Relaxed surfaces of Sr5Ga6O14 (P21/c)

Miller indices refer to the conventional cell with roughly a = 8.1 Å, b = 8.2 Å, c = 10.9 Å, beta = 92.0°. A slab's termination, or an adsorbate's site, needn't be the most stable one. Unless it was free, the lattice is the bulk crystal's, which may come from another functional.

A (11-2) slab (60 Ga, 140 O and 50 Sr atoms), relaxed in r2SCAN with the first 53 atoms held:
250
Lattice="11.5587 0 0 0.3619 15.6506 0 0 0 35.5532" pbc="T T F"
O 9.34 0.157 15.739
Sr 8.551 2.556 15.767
O 7.761 4.955 15.795
O 3.392 8.194 16.1
Ga 1.903 7.063 16.182
O 0.47 8.289 16.199
Ga 11.418 15.291 16.158
Sr 1.504 10.442 16.295
Ga 8.111 15.065 16.353
Sr 0.298 3.825 16.525
O 6.23 8.953 16.484
O 0.408 1.226 16.58
O 3.572 1.537 16.642
O 9.186 9.122 16.587
O 6.862 1.032 16.749
O 10.115 6.177 16.821
O 5.341 5.979 17.041
Ga 4.921 7.765 17.067
O 4.114 14.177 17.146
Sr 3.68 3.946 17.152
Ga 10.485 7.965 17.17
Sr 9.667 11.791 17.171
O 11.514 13.964 17.373
O 1.814 5.803 17.48
Ga 7.667 9.045 17.688
O 8.113 13.871 17.715
O 3.595 11.044 17.838
Sr 5.854 12.458 17.777
Ga 3.68 0.22 17.865
O 9.533 3.462 18.074
O 11.754 10.952 18.18
Ga 0.862 1.3 18.383
Sr 7.666 5.319 18.401
O 7.594 10.739 18.407
Sr 2.041 13.125 18.383
Ga 6.426 1.5 18.487
O 6.006 3.286 18.513
O 1.232 3.088 18.732
O 4.485 8.233 18.804
O 7.775 7.728 18.911
O 2.161 0.143 18.966
Sr 11.048 5.44 19.028
O 10.939 8.039 18.973
O 5.117 0.312 19.069
Ga 3.598 9.85 19.2
Sr 10.205 14.474 19.258
O 10.877 0.976 19.354
Ga 9.444 2.202 19.372
Ga 0.29 9.625 19.395
O 7.955 1.071 19.453
O 3.585 4.31 19.759
Sr 2.796 6.709 19.786
O 2.007 9.108 19.814
O 0.795 15.469 8.096
O 9.588 7.84 8.21
Sr 11.23 11.067 8.341
O 3.551 15.29 8.342
O 6.18 0.565 8.447
Sr 1.929 1.757 8.387
Ga 2.073 14.247 8.379
O 0.727 8.843 8.605
O 9.313 0.968 8.699
O 6.642 8.153 8.72
Ga 8.103 7.13 8.882
O 1.925 12.572 8.886
O 10.284 13.391 8.906
Ga 10.728 15.154 9.039
Ga 11.142 7.5 9.097
Ga 5.288 15.078 9.095
Sr 4.224 11.417 9.21
O 4.051 5.735 9.302
O 3.581 9.097 9.294
Sr 9.681 3.405 9.411
O 11.387 5.723 9.444
O 5.635 13.339 9.399
Ga 7.658 0.716 9.508
Sr 5.626 3.994 9.563
O 8.042 5.541 9.751
O 3.477 2.807 9.938
Ga 4.05 7.409 9.899
O 0.331 2.552 9.992
Ga 1.859 8.971 10.059
O 9.765 10.932 10.179
Sr 7.996 12.763 10.162
O 7.493 2.426 10.296
Sr 1.987 4.936 10.413
Ga 6.561 8.9 10.386
O 6.342 10.698 10.486
O 4.56 0.077 10.859
O 8.264 15.136 10.857
O 11.376 15.294 10.86
O 10.963 8.181 10.986
O 1.302 10.446 11.028
Sr 11.416 12.706 11.021
O 2.385 7.484 11.068
Ga 0.314 1.231 11.241
O 5.352 7.735 11.213
Ga 9.66 9.487 11.232
Ga 3.578 1.581 11.258
O 8.148 8.378 11.267
Sr 10.111 6.043 11.486
O 2.007 0.708 11.742
O 3.937 11.656 11.739
Sr 3.395 14.084 11.877
O 9.216 3.812 12.022
Ga 7.599 2.843 12.089
O 6.159 4.067 12.1
Sr 7.073 6.288 12.134
Ga 5.685 11.18 12.147
Ga 2.351 10.999 12.425
Sr 6.61 15.28 12.432
O 0.434 4.714 12.536
O 6.548 12.769 12.607
O 3.394 5.036 12.672
O 9.797 13.05 12.735
O 1.57 12.67 12.791
O 11.209 1.746 12.958
O 4.145 2.085 12.957
Sr 9.907 15.428 13.006
Ga 10.71 3.488 13.077
O 9.879 9.944 13.078
Ga 4.672 3.837 13.181
Sr 3.849 7.638 13.164
Sr 0.315 8.426 13.356
O 5.805 9.894 13.4
O 7.537 1.648 13.461
Ga 1.869 4.893 13.722
O 9.306 6.825 13.776
O 2.388 9.812 13.809
Ga 9.819 11.638 13.833
O 4.093 14.95 14.096
O 5.96 6.819 14.179
Sr 1.878 1.18 14.317
Sr 7.839 8.909 14.301
O 1.742 6.599 14.402
Ga 6.999 12.777 14.396
Ga 0.977 13.018 14.489
O 0.585 14.805 14.533
O 10.233 4.035 14.791
O 7.292 14.575 14.776
Sr 5.258 1.228 14.957
O 1.986 3.595 14.975
O 5.162 3.888 14.984
O 8.311 11.627 14.981
O 11.263 11.771 15.056
Ga 9.355 5.683 15.159
Sr 4.441 10.303 15.218
Ga 6.054 5.478 15.36
O 5.438 12.465 15.38
Ga 3.991 13.673 15.362
O 2.471 12.611 15.549
Ga 5.293 3.772 20.168
Ga 7.703 11.221 20.16
O 9.187 12.368 20.185
O 6.278 12.442 20.273
Sr 7.287 14.604 20.296
Ga 1.992 3.572 20.362
Sr 6.104 7.949 20.489
O 6.172 5.359 20.647
O 3.461 13.29 20.643
O 9.363 5.707 20.659
O 0.449 13.239 20.693
O 1.114 5.204 20.824
O 4.337 10.303 20.881
Sr 3.61 0.345 21.083
Sr 9.478 8.101 21.091
O 11.162 10.158 21.078
Ga 10.729 11.938 21.12
O 9.596 2.665 21.194
Ga 4.729 12.079 21.208
O 5.364 2.448 21.404
O 7.585 9.91 21.417
Sr 11.289 0.799 21.749
O 1.978 2.391 21.765
Ga 1.99 13.268 21.773
Ga 9.44 4.378 21.86
O 9.391 15.185 21.972
O 3.664 7.534 22.158
O 5.993 15.143 22.261
Sr 7.492 1.656 22.414
Ga 6.578 5.435 22.449
Sr 1.832 9.441 22.429
Ga 0.624 5.754 22.506
O 2.061 14.966 22.563
O 11.729 7.509 22.679
O 6.855 7.25 22.765
O 2.071 11.893 22.941
O 10.168 12.293 22.87
O 7.936 4.312 22.979
O 5.17 12.182 23.026
O 10.856 4.576 23.088
Sr 5.145 9.391 23.056
Ga 9.34 13.927 23.261
Sr 4.134 2.913 23.36
O 5.083 5.097 23.506
Ga 3.659 6.335 23.516
Sr 8.32 10.796 23.5
Ga 5.989 13.805 23.454
O 2.054 5.334 23.638
O 9.256 8.482 23.749
O 7.722 13.252 23.893
Sr 1.018 3.112 24.048
O 0.044 0.887 24.26
Ga 10.948 8.017 24.321
Ga 1.966 15.491 24.331
Ga 7.657 7.757 24.355
O 5.994 1.882 24.538
Sr 0.366 12.105 24.474
O 8.962 1.821 24.622
O 3.426 9.716 24.605
O 2.779 1.236 24.741
O 6.812 9.365 24.803
O 11.733 9.641 24.761
O 10.185 14.286 24.928
Sr 3.726 12.004 25.08
O 5.243 14.38 25.145
Ga 10.032 0.459 25.166
Sr 9.361 4.562 25.156
O 3.813 6.829 25.303
Ga 5.485 0.435 25.556
O 10.898 6.716 25.621
O 1.898 14.135 25.566
O 7.752 6.514 25.662
Ga 7.504 2.026 25.781
O 3.315 3.838 25.972
Sr 5.651 5.132 25.969
Ga 3.594 8.558 26.028
Sr 1.638 5.873 26.151
O 7.189 0.262 26.334
O 11.558 3.537 26.292
Sr 7.55 13.468 26.337
Ga 3.144 2.128 26.434
O 5.888 11.718 26.378
O 7.51 3.647 26.493
Ga 0.801 9.767 26.577
Ga 6.296 9.951 26.551
O 1.179 11.566 26.71
O 1.926 8.346 26.839
O 10.578 0.537 26.974
O 4.486 1.008 27.004
Ga 0.178 1.915 26.976
O 5.008 8.825 27.135
Sr 11.436 13.704 27.126
Sr 9.263 7.509 27.224
Sr 3.472 14.829 27.172
O 9.495 12.361 27.312
O 7.958 9.608 27.438
O 1.805 1.334 27.512
Ga 9.433 10.625 27.498
O 10.766 9.432 27.572

A (12-2) slab (48 Ga, 112 O and 40 Sr atoms), relaxed in r2SCAN with the first 84 atoms held:
200
Lattice="13.6297 0 0 -5.4514 17.4192 0 0 0 28.2555" pbc="T T F"
O -2.489 8.781 11.788
O 0.591 9.815 11.865
O 3.199 11.413 11.911
O 7.633 17.391 11.951
Ga 8.001 11.104 12.115
Ga 7.247 15.549 12.082
O 1.888 17.355 12.147
Sr 7.972 2.507 12.314
Ga 11.326 4.281 12.346
O 4.889 5.671 12.324
Ga 3.368 6.741 12.343
Sr -1.592 11.228 12.285
Ga 11.832 1.261 12.398
O 8.884 6.743 12.404
Sr -2.235 14.924 12.469
O 4.207 0.273 12.58
Sr -0.265 7.554 12.596
Sr 6.55 7.554 12.596
O 8.893 14.835 12.613
Sr 1.706 0.184 12.723
O 4.217 8.365 12.789
Ga 1.775 10.828 12.847
Ga 1.268 13.847 12.795
Sr 1.063 3.881 12.907
Ga 9.733 8.367 12.85
O 8.212 9.437 12.868
Sr 5.129 12.601 12.879
O 5.761 15.172 13.046
Ga 5.099 4.004 13.078
Ga 0.402 16.978 13.111
O 0.016 15.136 13.242
O 9.902 3.696 13.282
O -1.12 5.293 13.328
O 1.96 6.328 13.405
O 0.704 12.238 13.471
O 7.622 12.19 13.599
O 2.84 14.478 13.561
Sr 3.955 17.188 13.825
O -2.936 12.848 13.872
Ga 8.932 13.449 13.851
O 3.664 3.425 14
O 6.721 4.083 14.018
O 11.566 1.16 14.237
O 0.994 1.818 14.256
Sr 8.881 5.475 14.43
Ga 3.904 9.213 14.405
O 2.143 9.815 14.383
O 9.996 8.184 14.694
O 5.215 10.473 14.657
O -1.497 10.424 14.785
O -2.754 16.335 14.851
O 0.326 17.369 14.928
O 8.386 1.547 14.974
O -0.81 7.526 15.014
Ga -1.196 5.684 15.144
Ga 13.188 1.239 15.178
O 7.075 7.49 15.209
Sr 3.595 1.362 15.348
Sr 7.707 10.061 15.376
Ga -2.568 11.835 15.408
O 4.624 13.225 15.387
Ga 3.103 14.295 15.405
Sr 2.952 5.059 15.532
Ga -2.062 8.815 15.461
O 8.62 14.297 15.467
O 3.943 7.827 15.642
O 0.451 4.97 15.676
Sr -0.529 15.108 15.659
Sr 6.286 15.108 15.659
Sr 1.442 7.738 15.786
Ga 6.962 0.962 15.91
Sr 10.316 2.736 15.942
Ga 6.455 3.982 15.857
Ga -4.161 15.921 15.913
O 3.952 15.92 15.851
O 7.947 16.991 15.931
Sr 0.798 11.435 15.97
O 10.948 5.307 16.109
Ga 4.835 11.558 16.14
Ga 5.589 7.113 16.174
O 5.203 5.271 16.305
O 9.637 11.25 16.344
O -1.385 12.847 16.39
O 1.696 13.882 16.467
Sr 4.721 2.595 7.686
O 6.722 3.473 8.255
O 10.025 4.488 8.378
O -2.883 12.083 8.389
O 0.384 12.87 8.605
O 4.848 10.855 8.748
O 0.787 2.162 8.779
Sr 11.316 6.476 8.83
O 7.836 9.763 8.759
O 7.363 12.697 8.809
Ga 8.444 3.712 8.947
Ga -1.202 12.04 8.926
O 3.475 3.931 8.987
O 11.608 1.05 9.106
Ga 6.542 11.055 9.213
Sr 12.198 3.24 9.286
O 2.071 9.835 9.269
Ga 7.569 8.127 9.365
Sr 2.85 12.135 9.429
O -0.148 15.852 9.398
O 3.547 16.722 9.356
Sr -5.446 17.416 9.438
O 9.215 7.352 9.534
O 4.409 1.039 9.601
Sr 10.157 9.997 9.642
O -1.044 10.324 9.598
Sr 6.982 0.357 9.676
Ga 1.95 3.2 9.659
Ga 6.266 13.794 9.676
Ga 10.005 0.736 9.82
O 8.716 2.103 9.846
Sr -4.091 13.535 9.805
Ga -1.635 16.747 9.757
O 0.049 7.536 9.887
Ga 0.125 14.106 9.938
Sr 5.475 5.083 9.95
Ga 1.409 6.36 10.005
Ga 0.527 9.468 10.013
O 6.129 7.491 10.116
O 0.831 4.683 10.21
O 7.326 15.155 10.235
O -3.195 16.217 10.349
Sr 4.102 9.316 10.414
O 4.691 13.574 10.356
O 7.912 4.711 10.522
O 3.022 6.887 10.518
O -1.42 13.359 10.689
Ga 9.221 5.905 10.828
O 11.005 5.346 10.859
O 1.611 14.038 10.99
O 6.469 11.064 11.117
O 2.371 2.308 11.325
O 9.536 11.628 11.263
Sr 3.67 15.437 11.299
Ga 4.119 1.765 11.364
O 5.502 2.91 11.607
O 10.223 0.659 11.723
O 12.432 2.884 11.771
O 5.856 2.359 16.484
O 8.064 4.584 16.532
O 12.786 2.333 16.649
O 2.287 2.935 16.93
Ga 0.539 3.478 16.892
Sr 9.166 7.225 16.956
O 3.3 11.034 16.992
O 6.367 11.598 17.138
O -2.405 8.625 17.265
Ga 3.615 16.758 17.427
O 1.831 17.316 17.397
O 0.627 9.303 17.566
O 10.376 0.532 17.733
O -3.816 15.775 17.737
Sr 8.735 13.346 17.841
O 2.401 6.445 17.906
O 8.146 9.088 17.899
O 3.827 0.56 18.046
O 5.51 7.508 18.021
O 6.707 15.171 18.14
Ga -1.321 13.194 18.242
Sr 12.813 0.16 18.305
Ga -0.919 8.556 18.317
Ga -2.203 16.302 18.251
O 9.571 3.14 18.409
Ga 8.283 4.507 18.435
O -0.842 15.126 18.368
Ga 0.842 5.915 18.499
Sr 3.297 9.127 18.451
Ga 2.708 2.043 18.596
Sr 11.306 4.886 18.58
Ga 6.57 8.869 18.579
Sr 2.68 12.665 18.613
O 0.249 4.204 18.654
O 0.251 12.338 18.657
O 3.621 15.31 18.722
Sr 4.652 5.246 18.818
Sr 9.987 10.527 18.827
O 9.289 5.94 18.899
O -0.646 6.81 18.858
Ga 5.268 14.536 18.891
Sr 6.09 2.003 18.97
Ga 6.294 11.607 19.043
O -2.864 12.827 18.987
O 6.679 4.193 19.15
O 1.183 1.312 19.269
Ga 9.843 1.531 19.309
Ga 0.409 10.622 19.329
O 5.474 9.965 19.447
Sr 1.52 16.186 19.425
O 3.871 3.08 19.476
O 7.988 11.807 19.507
O 5 12.899 19.497
O -1.178 9.793 19.651
O 8.262 0.755 19.878
O 2.089 10.579 19.866
O 11.566 1.77 20.001
Sr -0.063 2.648 20.569

A (10-1) slab (24 Ga, 56 O and 20 Sr atoms), relaxed in r2SCAN with the first 42 atoms held:
100
Lattice="8.1909 0 0 0 13.341 0 0 0 29.5024" pbc="T T F"
Ga 4.585 5.375 11.926
Ga 5.969 11.585 12.189
Sr 6.124 1.948 12.46
O 3.425 6.647 12.579
O 8.105 3.876 12.695
O 4.576 3.826 12.847
Ga 7.485 5.578 12.982
O 0.634 6.863 13.078
Sr 4.095 9.028 13.088
O 7.557 11.193 13.098
Ga 0.706 12.478 13.193
O 3.615 0.889 13.328
O 0.086 0.84 13.48
O 4.766 11.41 13.597
Sr 2.067 2.768 13.715
Ga 2.222 6.471 13.987
Ga 3.606 12.682 14.249
O 6.383 8.713 14.42
Sr 0.737 9.512 14.354
O 1.95 11.813 14.407
O 6.703 5.636 14.66
O 2.608 8.107 14.843
O 6.046 1.931 15.095
Sr 4.832 4.232 15.148
O 2.287 5.031 15.082
Ga 7.701 1.062 15.253
Ga 6.318 7.273 15.516
Sr 6.162 10.976 15.787
O 0.671 2.334 15.906
O 4.181 12.904 16.022
O 7.711 12.854 16.174
Ga 4.802 1.266 16.309
O 3.462 2.55 16.405
Sr 0 4.715 16.415
O 4.729 6.88 16.425
Ga 3.389 8.165 16.52
O 0.48 9.918 16.656
O 4.01 9.868 16.807
O 7.52 7.097 16.924
Sr 2.029 11.796 17.042
Ga 1.873 2.158 17.314
Ga 0.489 8.369 17.576
Sr 0.642 4.85 7.769
O 2.33 3.479 8.119
O 6.478 4.483 8.082
O 5.863 10.399 8.344
Ga 7.416 9.801 8.942
Ga 6.076 3.217 9.212
Sr 5.795 6.614 9.233
O 7.797 8.124 9.419
O 0.442 11.038 9.372
O 4.046 8.249 9.582
Ga 4.596 9.975 9.639
Ga 3.17 3.508 9.684
O 4.655 2.313 9.773
Sr 7.839 13.323 9.875
O 3.394 11.314 9.989
O 0.655 5.245 10.062
O 7.448 2.466 10.175
O 4.018 5.129 10.162
Sr 2.095 7.184 10.508
Ga 1.768 10.862 10.698
Sr 3.509 0.378 10.907
Ga 0.53 3.663 10.92
O 2.114 2.723 11.044
O 5.674 10.006 11.243
O 5.955 13.12 11.246
O 1.363 12.556 11.453
O 6.239 6.263 11.766
O 1.694 9.41 11.806
Sr 7.445 8.536 11.862
Sr 3.35 5.208 17.64
O 5.789 4.334 17.697
O 2.144 7.48 17.737
O 5.459 1.187 18.049
O 1.86 0.623 18.256
O 1.578 3.738 18.26
O 6.21 11.021 18.458
Sr 7.604 0.025 18.595
Ga 4.626 10.081 18.582
Ga 5.863 2.882 18.804
Sr 6.191 6.56 18.995
O 8.114 8.614 19.34
O 3.353 11.277 19.327
O 4.751 8.498 19.44
O 7.489 2.43 19.513
Sr 3.744 0.421 19.627
O 0.559 11.431 19.73
Ga 7.265 10.236 19.819
Ga 0.5 3.769 19.863
O 8.141 5.495 19.921
O 4.537 2.706 20.131
O 3.702 5.62 20.083
Sr 1.7 7.13 20.27
Ga 1.98 10.526 20.29
Ga 3.32 3.943 20.561
O 1.767 3.345 21.158
O 2.383 9.261 21.42
O 6.426 10.264 21.383
Sr 4.737 8.893 21.733

A (100) slab (24 Ga, 56 O and 20 Sr atoms), relaxed in r2SCAN:
100
Lattice="8.1909 0 0 0 10.894 0 0 0 31.6977" pbc="T T F"
Sr 4.362 5.453 7.926
O 1.804 8.854 8.361
O 2.664 4.076 8.477
O 6.372 4.332 8.503
O 5.633 9.827 8.791
O 4.525 1.84 8.907
Ga 6.117 2.628 8.93
Sr 0.611 5.142 8.904
Sr 3.266 10.548 8.884
Ga 6.122 8.212 9.103
O 7.576 7.203 9.185
O 7.367 1.617 9.647
O 4.829 7.01 9.611
Ga 3.228 2.898 9.756
Ga 0.892 8.253 9.751
O 2.082 1.59 10.383
O 1.949 6.85 10.489
Ga 0.421 2.27 10.844
Ga 3.566 7.676 10.861
O 0.365 4.073 10.985
O 3.576 9.464 11.049
O 4.116 3.872 11.075
O 0.082 9.287 11.091
Sr 6.118 10.816 11.061
Sr 6.226 5.39 11.203
O 8.111 1.358 12.4
O 4.209 6.777 12.391
O 4.56 1.174 12.478
Sr 1.986 5.292 12.488
Sr 2.066 10.763 12.467
Ga 4.565 2.964 12.649
O 7.757 6.609 12.589
Ga 7.769 8.409 12.662
O 6.094 9.174 13.097
O 6.213 3.742 13.156
Ga 7.469 2.483 13.701
Ga 4.845 7.921 13.676
O 3.381 3.581 13.918
O 0.736 9.047 13.949
Sr 4.851 0.093 14.521
O 0.624 3.439 14.546
O 3.515 8.878 14.558
Sr 7.502 5.552 14.653
O 2.302 0.759 14.951
Ga 2.224 2.566 14.961
O 1.849 6.207 14.967
O 5.59 6.922 15.042
Ga 1.902 8.015 14.967
O 6.729 1.466 15.053
Sr 4.111 5.118 15.821
Sr 0.015 10.561 15.876
O 2.634 3.319 16.644
Ga 6.32 2.219 16.737
O 6.397 4.026 16.747
Ga 5.998 7.664 16.731
O 1.495 8.757 16.656
O 5.945 9.472 16.731
Sr 3.407 10.127 17.044
O 7.61 6.801 17.139
O 4.719 1.346 17.152
Sr 0.756 4.692 17.177
O 4.831 6.633 17.749
O 7.477 1.204 17.78
Ga 3.373 2.302 17.997
Ga 0.749 7.758 18.021
O 2.118 1.043 18.541
O 1.998 6.505 18.601
Ga 0.469 1.821 19.048
Ga 3.674 7.27 19.036
O 3.662 9.07 19.109
O 0.464 3.611 19.22
Sr 6.161 4.917 19.231
Sr 6.082 10.387 19.21
O 4.015 3.427 19.297
O 0.114 8.902 19.307
Sr 2.13 10.289 20.495
O 0.02 0.913 20.623
Sr 2.023 4.863 20.636
O 7.672 6.215 20.648
O 4.177 6.392 20.606
O 4.46 0.712 20.713
Ga 7.661 8.003 20.837
Ga 4.516 2.516 20.854
O 6.045 8.829 21.209
O 6.177 3.195 21.315
Ga 7.323 1.887 21.942
Ga 4.987 7.426 21.946
O 3.271 3.168 22.05
O 0.734 8.669 22.086
O 3.48 8.476 22.512
Ga 2.027 7.467 22.594
Ga 2.022 2.157 22.767
O 0.43 2.946 22.791
Sr 7.362 5.131 22.814
Sr 4.706 10.537 22.794
O 1.538 5.852 22.907
O 2.276 0.453 23.195
O 6.76 0.71 23.221
O 5.899 6.825 23.337
Sr 0.267 10.226 23.772

A (10-2) slab (36 Ga, 84 O and 30 Sr atoms), relaxed in r2SCAN with the first 64 atoms held:
150
Lattice="8.1909 0 0 0 19.2435 0 0 0 29.7895" pbc="T T F"
O 7.52 2.411 12.242
O 4.766 12.032 12.242
O 6.241 6.552 12.313
O 6.046 16.174 12.313
Ga 0.489 3.83 12.414
Ga 3.606 13.452 12.414
Sr 0 0 12.588
Sr 4.095 9.622 12.588
Ga 4.585 5.792 12.762
Ga 7.701 15.414 12.762
O 2.145 3.069 12.863
O 3.425 7.211 12.934
O 1.95 12.691 12.863
O 0.671 16.833 12.934
O 0.634 7.587 13.328
O 3.462 17.209 13.328
Sr 3.359 0.892 13.609
Sr 0.737 10.514 13.609
Ga 7.485 6.348 13.682
Ga 4.802 15.97 13.682
O 5.904 0.165 13.947
O 6.383 9.787 13.947
O 8.105 4.651 14.002
O 4.181 14.273 14.002
O 4.576 4.657 14.161
O 7.711 14.279 14.161
Ga 2.222 7.533 14.316
Ga 1.873 17.155 14.316
Sr 6.124 2.761 14.448
Sr 6.162 12.383 14.448
O 2.608 9.364 14.553
O 1.488 18.986 14.553
O 6.703 6.983 15.236
O 5.583 16.605 15.236
Sr 2.067 3.964 15.342
Sr 2.029 13.586 15.342
Ga 6.318 8.814 15.474
Ga 5.969 18.436 15.474
O 3.615 2.068 15.628
O 0.48 11.69 15.628
O 0.086 2.074 15.788
O 2.287 6.561 15.842
O 4.01 11.696 15.788
O 1.808 16.182 15.842
Ga 0.706 0.377 16.107
Ga 3.389 9.999 16.107
Sr 4.832 5.834 16.18
Sr 7.454 15.455 16.18
O 4.729 8.76 16.462
O 7.557 18.382 16.462
O 6.046 3.656 16.926
O 7.52 9.136 16.856
O 6.241 13.278 16.926
O 4.766 18.758 16.856
Ga 3.606 0.934 17.028
Ga 0.489 10.555 17.028
Sr 0 6.725 17.201
Sr 4.095 16.347 17.201
Ga 7.701 2.896 17.375
Ga 4.585 12.517 17.375
O 1.95 0.173 17.476
O 0.671 4.315 17.547
O 2.145 9.795 17.476
O 3.425 13.937 17.547
O 6.402 18.432 7.75
O 6.177 9.587 7.782
Sr 7.507 11.765 8.136
O 3.455 0.299 8.332
O 0.767 9.881 8.258
Ga 7.62 8.678 8.359
Ga 4.776 18.407 8.45
O 0.64 0.918 8.926
Sr 0.513 3.32 9.028
O 3.547 10.663 8.951
Ga 4.811 9.32 9.11
Sr 3.564 13.085 9.08
Ga 7.602 18.826 9.11
O 7.86 7.319 9.418
O 5.973 12.92 9.473
O 6.424 3.377 9.583
O 4.334 7.664 9.587
O 4.435 17.028 9.592
Ga 2.337 0.805 9.687
Ga 1.879 10.391 9.683
O 1.28 12.22 9.724
O 8.146 17.235 9.804
O 2.586 2.643 9.916
Sr 6.01 5.674 9.945
Sr 6.394 15.616 9.904
O 6.533 0.338 10.52
O 5.85 10.024 10.538
Sr 2.21 6.806 10.714
Sr 2.031 16.606 10.789
Ga 6.241 2.151 10.876
O 3.376 14.419 10.918
O 0.615 4.928 10.967
Ga 6.058 11.826 10.97
O 3.96 5.008 11.201
O 1.735 9.453 11.221
O 0.121 14.614 11.178
O 2.404 19.122 11.291
Ga 3.346 3.265 11.434
Ga 0.784 12.94 11.426
Sr 7.475 8.613 11.572
Sr 4.823 18.39 11.614
O 4.719 2.121 11.946
O 7.619 11.766 11.921
O 0.623 14.227 17.843
O 3.523 4.581 17.868
Sr 3.38 7.734 18.217
Sr 0.728 17.2 18.176
Ga 4.879 3.407 18.364
Ga 7.442 13.082 18.355
O 6.5 16.468 18.499
O 4.216 1.733 18.612
O 5.83 6.894 18.568
O 8.055 11.34 18.589
Ga 1.963 4.521 18.819
O 4.71 11.419 18.823
O 7.471 1.928 18.871
Ga 2.146 14.196 18.913
Sr 6.127 18.984 19
Sr 6.305 9.541 19.076
O 1.755 6.323 19.251
O 2.437 16.009 19.27
Sr 1.914 10.673 19.845
Sr 2.299 0.731 19.886
O 6.682 13.705 19.873
O 4.05 18.356 19.985
O 5.376 4.127 20.066
Ga 5.974 5.956 20.106
Ga 6.433 15.543 20.103
O 0.239 8.683 20.202
O 2.329 12.97 20.207
O 0.339 18.563 20.197
O 1.877 3.427 20.317
O 3.765 9.029 20.371
Sr 7.659 3.262 20.709
Ga 0.716 7.028 20.68
Ga 3.506 16.765 20.68
O 7.643 5.684 20.838
Sr 4.609 13.027 20.761
O 4.735 15.429 20.863
Ga 0.681 17.184 21.339
Ga 3.525 7.669 21.431
O 4.863 6.466 21.532
O 7.55 16.048 21.458
Sr 3.411 4.582 21.654
O 2.082 6.76 22.008
O 2.307 17.159 22.04
